Relaxed structures from a DFT study of the reaction Cl* + H* → HCl(g) (recombinative desorption) at neighbouring atoms of two dimers in one row (Si-Cl and Si-H) on otherwise H-covered Si(001)-2×1, with one Sn atom in the nearest like top site that isn't bonded to the site

They can include metastable forms and reference structures, such as a clean host or a free molecule. Learned potentials proposed many of the starting structures, and made any amorphous part.

A slab (ClH47Si111Sn), relaxed in r2SCAN+rVV10 with the first 64 atoms held:
160
Lattice="15.3748 0 0 0 15.3748 0 0 0 25" pbc="T T F"
H 1.922 0.789 6
H 5.766 0.789 6
H 9.609 0.789 6
H 13.453 0.789 6
H 1.922 3.055 6
H 5.766 3.055 6
H 9.609 3.055 6
H 13.453 3.055 6
H 1.922 4.633 6
H 5.766 4.633 6
H 9.609 4.633 6
H 13.453 4.633 6
H 1.922 6.899 6
H 5.766 6.899 6
H 9.609 6.899 6
H 13.453 6.899 6
H 1.922 8.476 6
H 5.766 8.476 6
H 9.609 8.476 6
H 13.453 8.476 6
H 1.922 10.742 6
H 5.766 10.742 6
H 9.609 10.742 6
H 13.453 10.742 6
H 1.922 12.32 6
H 5.766 12.32 6
H 9.609 12.32 6
H 13.453 12.32 6
H 1.922 14.586 6
H 5.766 14.586 6
H 9.609 14.586 6
H 13.453 14.586 6
Si 1.922 1.922 6.968
Si 5.766 1.922 6.968
Si 9.609 1.922 6.968
Si 13.453 1.922 6.968
Si 1.922 5.766 6.968
Si 5.766 5.766 6.968
Si 9.609 5.766 6.968
Si 13.453 5.766 6.968
Si 1.922 9.609 6.968
Si 5.766 9.609 6.968
Si 9.609 9.609 6.968
Si 13.453 9.609 6.968
Si 1.922 13.453 6.968
Si 5.766 13.453 6.968
Si 9.609 13.453 6.968
Si 13.453 13.453 6.968
Si 0 1.922 8.327
Si 3.844 1.922 8.327
Si 7.687 1.922 8.327
Si 11.531 1.922 8.327
Si 0 5.766 8.327
Si 3.844 5.766 8.327
Si 7.687 5.766 8.327
Si 11.531 5.766 8.327
Si 0 9.609 8.327
Si 3.844 9.609 8.327
Si 7.687 9.609 8.327
Si 11.531 9.609 8.327
Si 0 13.453 8.327
Si 3.844 13.453 8.327
Si 7.687 13.453 8.327
Si 11.531 13.453 8.327
Si 7.66 0.001 9.688
Si 11.563 0 9.685
Si 15.344 -0.001 9.681
Si 3.877 3.843 9.686
Si 7.654 3.844 9.687
Si 11.557 3.844 9.691
Si 15.34 3.844 9.684
Si 3.873 7.69 9.679
Si 7.659 7.686 9.687
Si 11.565 7.687 9.684
Si 15.345 7.689 9.681
Si 3.874 11.532 9.681
Si 7.654 11.531 9.683
Si 11.567 11.531 9.681
Si 15.343 11.531 9.683
Si 3.874 15.373 9.681
Si 1.922 -0.001 10.957
Si 9.614 0.009 10.971
Si 1.921 3.844 10.958
Si 9.601 3.843 10.975
Si 1.922 7.688 10.958
Si 9.615 7.678 10.967
Si 1.922 11.531 10.958
Si 9.613 11.531 10.951
Si 5.767 3.842 11.13
Si 13.451 3.843 11.128
Si 5.76 7.694 11.115
Si 13.458 7.692 11.12
Si 5.761 11.533 11.12
Si 13.455 11.532 11.123
Si 5.761 15.368 11.118
Si 13.456 15.371 11.12
Si 1.919 1.921 12.272
Si 9.604 1.928 12.305
Si 1.92 5.766 12.273
Si 9.61 5.761 12.302
Si 1.924 9.61 12.274
Si 9.618 9.609 12.268
Si 9.613 13.449 12.27
Si 1.923 13.453 12.274
Si 5.753 1.908 12.521
Si 13.456 1.913 12.521
Si 5.746 5.779 12.515
Si 13.46 5.774 12.52
Si 5.757 9.614 12.52
Si 13.459 9.611 12.524
Si 5.763 13.449 12.525
Si 13.456 13.452 12.525
Si 7.792 9.647 13.747
Si 7.767 1.839 13.768
Si 0.108 1.92 13.766
Si 3.729 1.919 13.767
Si 11.439 1.917 13.779
Si 0.11 5.768 13.766
Si 3.728 5.769 13.769
Si 7.762 5.844 13.754
Si 11.444 5.769 13.778
Si 0.112 9.61 13.767
Si 3.734 9.61 13.771
Si 11.43 9.614 13.764
Si 7.799 13.426 13.758
Si 11.425 13.45 13.764
Si 0.11 13.452 13.767
Si 3.734 13.452 13.768
Si 8.41 7.743 14.945
Si 0.716 -0.001 14.987
Si 0.716 3.844 14.984
Si 3.126 3.843 14.986
Si 0.719 7.688 14.988
Si 3.127 7.689 14.993
Si 10.822 7.697 14.986
Si 0.718 11.531 14.987
Si 3.126 11.532 14.989
Si 8.412 11.532 14.991
Si 10.818 11.531 14.989
Si 8.404 15.322 14.986
Si 3.124 15.373 14.988
Si 10.814 15.365 14.99
Si 11.002 3.845 15.051
Sn 8.384 3.849 15.247
H 0.179 -0.001 16.38
H 3.66 0.001 16.382
H 0.181 3.844 16.377
H 3.661 3.843 16.379
H 11.69 3.846 16.375
H 0.179 7.688 16.38
H 3.663 7.688 16.385
H 11.311 7.707 16.396
H 0.181 11.53 16.38
H 3.662 11.532 16.382
H 7.864 11.526 16.378
H 11.357 11.53 16.38
H 7.866 15.328 16.379
H 11.345 15.355 16.385
H 7.744 3.842 16.836
Cl 7.639 7.731 16.884

A slab (H46Si111Sn), relaxed in r2SCAN+rVV10 with the first 64 atoms held:
158
Lattice="15.3748 0 0 0 15.3748 0 0 0 25" pbc="T T F"
H 1.922 0.789 6
H 5.766 0.789 6
H 9.609 0.789 6
H 13.453 0.789 6
H 1.922 3.055 6
H 5.766 3.055 6
H 9.609 3.055 6
H 13.453 3.055 6
H 1.922 4.633 6
H 5.766 4.633 6
H 9.609 4.633 6
H 13.453 4.633 6
H 1.922 6.899 6
H 5.766 6.899 6
H 9.609 6.899 6
H 13.453 6.899 6
H 1.922 8.476 6
H 5.766 8.476 6
H 9.609 8.476 6
H 13.453 8.476 6
H 1.922 10.742 6
H 5.766 10.742 6
H 9.609 10.742 6
H 13.453 10.742 6
H 1.922 12.32 6
H 5.766 12.32 6
H 9.609 12.32 6
H 13.453 12.32 6
H 1.922 14.586 6
H 5.766 14.586 6
H 9.609 14.586 6
H 13.453 14.586 6
Si 1.922 1.922 6.968
Si 5.766 1.922 6.968
Si 9.609 1.922 6.968
Si 13.453 1.922 6.968
Si 1.922 5.766 6.968
Si 5.766 5.766 6.968
Si 9.609 5.766 6.968
Si 13.453 5.766 6.968
Si 1.922 9.609 6.968
Si 5.766 9.609 6.968
Si 9.609 9.609 6.968
Si 13.453 9.609 6.968
Si 1.922 13.453 6.968
Si 5.766 13.453 6.968
Si 9.609 13.453 6.968
Si 13.453 13.453 6.968
Si 0 1.922 8.327
Si 3.844 1.922 8.327
Si 7.687 1.922 8.327
Si 11.531 1.922 8.327
Si 0 5.766 8.327
Si 3.844 5.766 8.327
Si 7.687 5.766 8.327
Si 11.531 5.766 8.327
Si 0 9.609 8.327
Si 3.844 9.609 8.327
Si 7.687 9.609 8.327
Si 11.531 9.609 8.327
Si 0 13.453 8.327
Si 3.844 13.453 8.327
Si 7.687 13.453 8.327
Si 11.531 13.453 8.327
Si 3.878 -0.002 9.684
Si 7.66 0.002 9.688
Si 11.565 0.002 9.682
Si 15.343 -0.001 9.682
Si 3.874 3.842 9.68
Si 7.655 3.843 9.681
Si 11.569 3.841 9.682
Si 15.344 3.843 9.681
Si 3.877 7.695 9.68
Si 7.666 7.689 9.689
Si 11.573 7.69 9.679
Si 15.348 7.69 9.68
Si 3.867 11.534 9.68
Si 7.646 11.527 9.69
Si 11.543 11.519 9.703
Si 15.335 11.533 9.682
Si 1.922 0 10.956
Si 1.922 3.845 10.957
Si 9.612 3.811 10.952
Si 1.925 7.694 10.957
Si 9.627 7.673 10.964
Si 1.914 11.538 10.956
Si 9.58 11.498 10.998
Si 9.616 15.365 10.964
Si 5.763 3.839 11.117
Si 13.458 3.84 11.122
Si 5.767 7.716 11.118
Si 13.462 7.702 11.118
Si 13.449 11.54 11.124
Si 5.748 11.552 11.12
Si 5.766 15.367 11.124
Si 13.455 15.368 11.12
Si 1.92 1.922 12.271
Si 9.607 1.913 12.298
Si 9.642 5.735 12.255
Si 1.924 5.77 12.268
Si 1.919 9.616 12.271
Si 9.598 13.443 12.277
Si 1.921 13.456 12.277
Si 9.612 9.547 12.357
Si 5.753 1.916 12.518
Si 13.458 1.912 12.518
Si 5.728 5.784 12.481
Si 13.478 5.776 12.503
Si 5.751 9.642 12.527
Si 13.463 9.624 12.525
Si 5.785 13.457 12.543
Si 13.44 13.455 12.534
Si 11.464 5.766 13.748
Si 7.759 5.857 13.675
Si 0.109 1.921 13.764
Si 3.73 1.921 13.765
Si 7.769 1.865 13.764
Si 11.441 1.911 13.774
Si 0.117 5.771 13.763
Si 3.731 5.773 13.767
Si 0.113 9.618 13.769
Si 3.725 9.626 13.768
Si 11.463 9.669 13.801
Si 7.817 13.399 13.784
Si 11.405 13.437 13.77
Si 0.103 13.457 13.765
Si 3.74 13.457 13.765
Si 7.712 9.873 13.865
Si 8.527 7.854 14.518
Si 10.868 7.711 14.94
Si 0.717 0.001 14.986
Si 3.125 0 14.987
Si 0.718 3.846 14.981
Si 3.128 3.846 14.981
Si 11.024 3.853 15.034
Si 0.721 7.694 14.983
Si 3.13 7.698 14.984
Si 0.715 11.541 14.99
Si 3.123 11.544 14.993
Si 10.738 11.554 15.023
Si 8.39 15.336 14.977
Si 10.801 15.364 14.986
Sn 8.411 3.894 15.223
Si 8.311 11.632 15.273
H 0.18 0.005 16.379
H 3.66 0.006 16.38
H 3.663 3.849 16.375
H 0.185 3.85 16.375
H 11.703 3.865 16.363
H 0.186 7.688 16.378
H 3.666 7.693 16.376
H 11.184 7.651 16.397
H 0.174 11.535 16.381
H 3.661 11.536 16.385
H 11.394 11.559 16.366
H 7.863 15.357 16.374
H 11.336 15.363 16.381
H 7.75 3.955 16.806

A slab (H46Si111Sn), relaxed in r2SCAN+rVV10 with the first 64 atoms held:
158
Lattice="15.3748 0 0 0 15.3748 0 0 0 25" pbc="T T F"
H 1.922 0.789 6
H 5.766 0.789 6
H 9.609 0.789 6
H 13.453 0.789 6
H 1.922 3.055 6
H 5.766 3.055 6
H 9.609 3.055 6
H 13.453 3.055 6
H 1.922 4.633 6
H 5.766 4.633 6
H 9.609 4.633 6
H 13.453 4.633 6
H 1.922 6.899 6
H 5.766 6.899 6
H 9.609 6.899 6
H 13.453 6.899 6
H 1.922 8.476 6
H 5.766 8.476 6
H 9.609 8.476 6
H 13.453 8.476 6
H 1.922 10.742 6
H 5.766 10.742 6
H 9.609 10.742 6
H 13.453 10.742 6
H 1.922 12.32 6
H 5.766 12.32 6
H 9.609 12.32 6
H 13.453 12.32 6
H 1.922 14.586 6
H 5.766 14.586 6
H 9.609 14.586 6
H 13.453 14.586 6
Si 1.922 1.922 6.968
Si 5.766 1.922 6.968
Si 9.609 1.922 6.968
Si 13.453 1.922 6.968
Si 1.922 5.766 6.968
Si 5.766 5.766 6.968
Si 9.609 5.766 6.968
Si 13.453 5.766 6.968
Si 1.922 9.609 6.968
Si 5.766 9.609 6.968
Si 9.609 9.609 6.968
Si 13.453 9.609 6.968
Si 1.922 13.453 6.968
Si 5.766 13.453 6.968
Si 9.609 13.453 6.968
Si 13.453 13.453 6.968
Si 0 1.922 8.327
Si 3.844 1.922 8.327
Si 7.687 1.922 8.327
Si 11.531 1.922 8.327
Si 0 5.766 8.327
Si 3.844 5.766 8.327
Si 7.687 5.766 8.327
Si 11.531 5.766 8.327
Si 0 9.609 8.327
Si 3.844 9.609 8.327
Si 7.687 9.609 8.327
Si 11.531 9.609 8.327
Si 0 13.453 8.327
Si 3.844 13.453 8.327
Si 7.687 13.453 8.327
Si 11.531 13.453 8.327
Si 3.868 -0.001 9.673
Si 7.658 0.002 9.682
Si 11.572 0.001 9.678
Si 15.348 -0.001 9.678
Si 3.883 3.843 9.691
Si 7.655 3.843 9.687
Si 11.559 3.842 9.689
Si 15.34 3.844 9.685
Si 3.867 7.687 9.677
Si 7.653 7.69 9.694
Si 11.545 7.697 9.703
Si 15.339 7.687 9.68
Si 3.878 11.527 9.682
Si 7.66 11.529 9.684
Si 11.576 11.528 9.677
Si 15.347 11.53 9.681
Si 9.623 11.528 10.948
Si 1.922 -0.001 10.957
Si 9.619 0.035 10.951
Si 1.922 3.844 10.957
Si 9.604 3.855 10.969
Si 1.916 7.683 10.956
Si 9.589 7.699 11.008
Si 1.925 11.527 10.958
Si 5.754 0.001 11.101
Si 13.464 0 11.114
Si 5.774 3.846 11.14
Si 13.451 3.846 11.128
Si 5.749 7.676 11.114
Si 13.454 7.684 11.12
Si 5.768 11.514 11.121
Si 13.461 11.523 11.123
Si 9.647 13.463 12.231
Si 1.921 1.921 12.272
Si 9.607 1.938 12.299
Si 1.92 5.764 12.276
Si 9.595 5.76 12.308
Si 1.92 9.604 12.272
Si 9.62 9.657 12.343
Si 1.926 13.451 12.27
Si 5.754 1.901 12.518
Si 13.459 1.913 12.518
Si 5.773 5.776 12.538
Si 13.445 5.772 12.528
Si 5.747 9.59 12.522
Si 13.466 9.599 12.525
Si 5.737 13.45 12.489
Si 13.477 13.452 12.508
Si 7.78 13.451 13.683
Si 11.451 13.457 13.739
Si 7.77 1.818 13.762
Si 0.109 1.919 13.765
Si 3.731 1.919 13.765
Si 11.441 1.923 13.773
Si 0.104 5.764 13.764
Si 3.736 5.766 13.765
Si 11.425 5.779 13.78
Si 7.787 5.903 13.785
Si 7.723 9.439 13.842
Si 0.114 9.602 13.769
Si 3.725 9.597 13.769
Si 11.464 9.559 13.797
Si 0.118 13.45 13.766
Si 3.733 13.451 13.769
Si 8.526 11.451 14.541
Si 10.874 11.518 14.94
Si 0.719 -0.001 14.986
Si 3.126 -0.001 14.987
Si 0.717 3.843 14.983
Si 3.127 3.843 14.983
Si 10.991 3.846 15.044
Si 0.715 7.68 14.991
Si 3.123 7.679 14.994
Si 10.748 7.674 15.02
Si 0.722 11.527 14.984
Si 3.131 11.525 14.984
Si 8.429 15.298 14.974
Si 10.834 15.359 14.977
Sn 8.367 3.848 15.222
Si 8.318 7.67 15.247
H 0.184 3.839 16.377
H 3.661 3.839 16.377
H 11.68 3.839 16.368
H 0.174 7.685 16.382
H 3.661 7.685 16.386
H 11.391 7.676 16.368
H 0.189 11.531 16.379
H 3.665 11.528 16.378
H 11.204 11.579 16.394
H 7.872 15.265 16.358
H 11.356 15.336 16.375
H 0.182 15.369 16.379
H 3.664 15.372 16.38
H 7.752 3.808 16.825

A slab (H46Si111Sn), relaxed in r2SCAN+rVV10 with the first 64 atoms held:
158
Lattice="15.3748 0 0 0 15.3748 0 0 0 25" pbc="T T F"
H 1.922 0.789 6
H 5.766 0.789 6
H 9.609 0.789 6
H 13.453 0.789 6
H 1.922 3.055 6
H 5.766 3.055 6
H 9.609 3.055 6
H 13.453 3.055 6
H 1.922 4.633 6
H 5.766 4.633 6
H 9.609 4.633 6
H 13.453 4.633 6
H 1.922 6.899 6
H 5.766 6.899 6
H 9.609 6.899 6
H 13.453 6.899 6
H 1.922 8.476 6
H 5.766 8.476 6
H 9.609 8.476 6
H 13.453 8.476 6
H 1.922 10.742 6
H 5.766 10.742 6
H 9.609 10.742 6
H 13.453 10.742 6
H 1.922 12.32 6
H 5.766 12.32 6
H 9.609 12.32 6
H 13.453 12.32 6
H 1.922 14.586 6
H 5.766 14.586 6
H 9.609 14.586 6
H 13.453 14.586 6
Si 1.922 1.922 6.968
Si 5.766 1.922 6.968
Si 9.609 1.922 6.968
Si 13.453 1.922 6.968
Si 1.922 5.766 6.968
Si 5.766 5.766 6.968
Si 9.609 5.766 6.968
Si 13.453 5.766 6.968
Si 1.922 9.609 6.968
Si 5.766 9.609 6.968
Si 9.609 9.609 6.968
Si 13.453 9.609 6.968
Si 1.922 13.453 6.968
Si 5.766 13.453 6.968
Si 9.609 13.453 6.968
Si 13.453 13.453 6.968
Si 0 1.922 8.327
Si 3.844 1.922 8.327
Si 7.687 1.922 8.327
Si 11.531 1.922 8.327
Si 0 5.766 8.327
Si 3.844 5.766 8.327
Si 7.687 5.766 8.327
Si 11.531 5.766 8.327
Si 0 9.609 8.327
Si 3.844 9.609 8.327
Si 7.687 9.609 8.327
Si 11.531 9.609 8.327
Si 0 13.453 8.327
Si 3.844 13.453 8.327
Si 7.687 13.453 8.327
Si 11.531 13.453 8.327
Si 7.661 0.001 9.687
Si 11.566 0.001 9.682
Si 15.345 -0.001 9.68
Si 3.878 3.843 9.686
Si 7.656 3.844 9.687
Si 11.56 3.843 9.688
Si 15.341 3.843 9.683
Si 3.873 7.69 9.68
Si 7.661 7.687 9.689
Si 11.559 7.688 9.688
Si 15.343 7.688 9.68
Si 3.874 11.531 9.682
Si 7.655 11.53 9.685
Si 11.563 11.529 9.684
Si 15.341 11.531 9.683
Si 3.874 15.373 9.679
Si 1.922 -0.001 10.957
Si 9.617 0.011 10.965
Si 1.921 3.844 10.957
Si 9.605 3.84 10.971
Si 1.92 7.688 10.956
Si 9.611 7.681 10.98
Si 1.921 11.532 10.957
Si 9.609 11.527 10.962
Si 5.769 3.842 11.13
Si 13.453 3.842 11.125
Si 5.76 7.694 11.116
Si 13.456 7.691 11.118
Si 5.761 11.532 11.12
Si 13.454 11.532 11.123
Si 5.761 15.37 11.115
Si 13.458 15.371 11.117
Si 1.919 1.921 12.272
Si 9.606 1.927 12.3
Si 1.919 5.766 12.272
Si 9.61 5.756 12.3
Si 1.919 9.61 12.272
Si 9.613 9.611 12.297
Si 1.922 13.453 12.273
Si 9.617 13.452 12.267
Si 5.753 1.907 12.519
Si 13.457 1.912 12.519
Si 5.747 5.779 12.515
Si 13.459 5.772 12.517
Si 5.752 9.613 12.522
Si 13.457 9.61 12.524
Si 5.759 13.451 12.52
Si 13.457 13.454 12.522
Si 7.793 13.437 13.747
Si 7.769 1.836 13.762
Si 0.108 1.92 13.765
Si 3.729 1.919 13.766
Si 11.439 1.916 13.775
Si 0.108 5.767 13.765
Si 3.728 5.769 13.767
Si 7.762 5.848 13.754
Si 11.444 5.766 13.773
Si 0.109 9.61 13.767
Si 3.728 9.61 13.768
Si 7.767 9.642 13.778
Si 11.438 9.613 13.775
Si 0.109 13.453 13.765
Si 3.733 13.453 13.768
Si 11.429 13.454 13.76
Si 8.425 7.734 14.93
Si 8.426 11.544 14.941
Si 0.716 -0.001 14.986
Si 3.124 -0.001 14.988
Si 0.715 3.843 14.983
Si 3.125 3.843 14.983
Si 11.005 3.843 15.047
Si 0.714 7.688 14.986
Si 3.122 7.689 14.988
Si 10.824 7.691 14.987
Si 0.716 11.532 14.986
Si 3.124 11.532 14.988
Si 10.825 11.536 14.985
Si 8.405 15.324 14.984
Si 10.814 15.366 14.988
Sn 8.386 3.845 15.235
H 0.179 -0.001 16.379
H 3.66 0.001 16.381
H 0.181 3.843 16.377
H 3.66 3.844 16.377
H 11.69 3.842 16.372
H 0.177 7.687 16.379
H 3.659 7.688 16.381
H 11.345 7.689 16.385
H 0.179 11.532 16.379
H 3.66 11.531 16.381
H 11.354 11.547 16.38
H 7.864 15.331 16.375
H 11.345 15.357 16.383
H 7.75 3.845 16.829
